Relaxed crystal structures

Mo2F (Pbcn), relaxed in r2SCAN:
{"group": "Pbcn", "cell": {"a": 6.701, "b": 5.057, "c": 4.981}, "sites": [["Mo", "8d", 0.1753, 0.0834, 0.1575], ["F", "4c", 0, 0.4737, 0.25]]}

Mo32C15F (P2), no spin, relaxed in r2SCAN:
{"group": "P2", "cell": {"a": 9.478, "b": 6.073, "c": 10.441, "beta": 89.91}, "sites": [["F", "1a", 0, 0.3735, 0], ["C", "1b", 0, 0.3766, 0.5], ["C", "1c", 0.5, 0.3799, 0], ["C", "1d", 0.5, 0.3781, 0.5], ["C", "2e", 0.0009, 0.6236, 0.2488], ["C", "2e", 0.5023, 0.6231, 0.2505], ["C", "2e", 0.256, 0.8831, 0.0006], ["C", "2e", 0.2492, 0.8768, 0.5004], ["C", "2e", 0.2553, 0.118, 0.2524], ["C", "2e", 0.251, 0.1263, 0.7493], ["Mo", "2e", 0.1224, 0.1191, 0.4151], ["Mo", "2e", 0.6231, 0.1236, 0.4159], ["Mo", "2e", 0.1218, 0.1036, 0.906], ["Mo", "2e", 0.6199, 0.1223, 0.9163], ["Mo", "2e", 0.1364, 0.3708, 0.1834], ["Mo", "2e", 0.6293, 0.3825, 0.1638], ["Mo", "2e", 0.1276, 0.3807, 0.6653], ["Mo", "2e", 0.625, 0.3796, 0.6665], ["Mo", "2e", 0.128, 0.8731, 0.1654], ["Mo", "2e", 0.6205, 0.8807, 0.1671], ["Mo", "2e", 0.1233, 0.8752, 0.6674], ["Mo", "2e", 0.6209, 0.8771, 0.6633], ["Mo", "2e", 0.1278, 0.6196, 0.4136], ["Mo", "2e", 0.628, 0.6203, 0.4159], ["Mo", "2e", 0.134, 0.6519, 0.9092], ["Mo", "2e", 0.626, 0.6217, 0.9133]]}

Mo32C15 (P2), no spin, relaxed in r2SCAN:
{"group": "P2", "cell": {"a": 9.427, "b": 6.03, "c": 10.39, "beta": 90}, "sites": [["C", "1b", 0, 0.3776, 0.5], ["C", "1c", 0.5, 0.3766, 0], ["C", "1d", 0.5, 0.3778, 0.5], ["C", "2e", -0.0002, 0.6216, 0.2467], ["C", "2e", 0.5001, 0.6232, 0.2493], ["C", "2e", 0.2466, 0.8789, -0.0008], ["C", "2e", 0.2499, 0.8777, 0.4998], ["C", "2e", 0.2471, 0.1258, 0.2481], ["C", "2e", 0.2483, 0.1238, 0.7511], ["Mo", "2e", 0.1221, 0.1211, 0.4152], ["Mo", "2e", 0.6218, 0.1209, 0.414], ["Mo", "2e", 0.119, 0.1317, 0.9164], ["Mo", "2e", 0.6226, 0.121, 0.9147], ["Mo", "2e", 0.1243, 0.3767, 0.1578], ["Mo", "2e", 0.6289, 0.3794, 0.1638], ["Mo", "2e", 0.1276, 0.3806, 0.6661], ["Mo", "2e", 0.6292, 0.3798, 0.6659], ["Mo", "2e", 0.1212, 0.8795, 0.1637], ["Mo", "2e", 0.6255, 0.8759, 0.1646], ["Mo", "2e", 0.122, 0.8781, 0.6649], ["Mo", "2e", 0.6225, 0.8799, 0.6658], ["Mo", "2e", 0.1272, 0.6219, 0.4136], ["Mo", "2e", 0.6274, 0.6222, 0.4144], ["Mo", "2e", 0.1268, 0.6139, 0.9202], ["Mo", "2e", 0.6276, 0.6226, 0.9152]]}
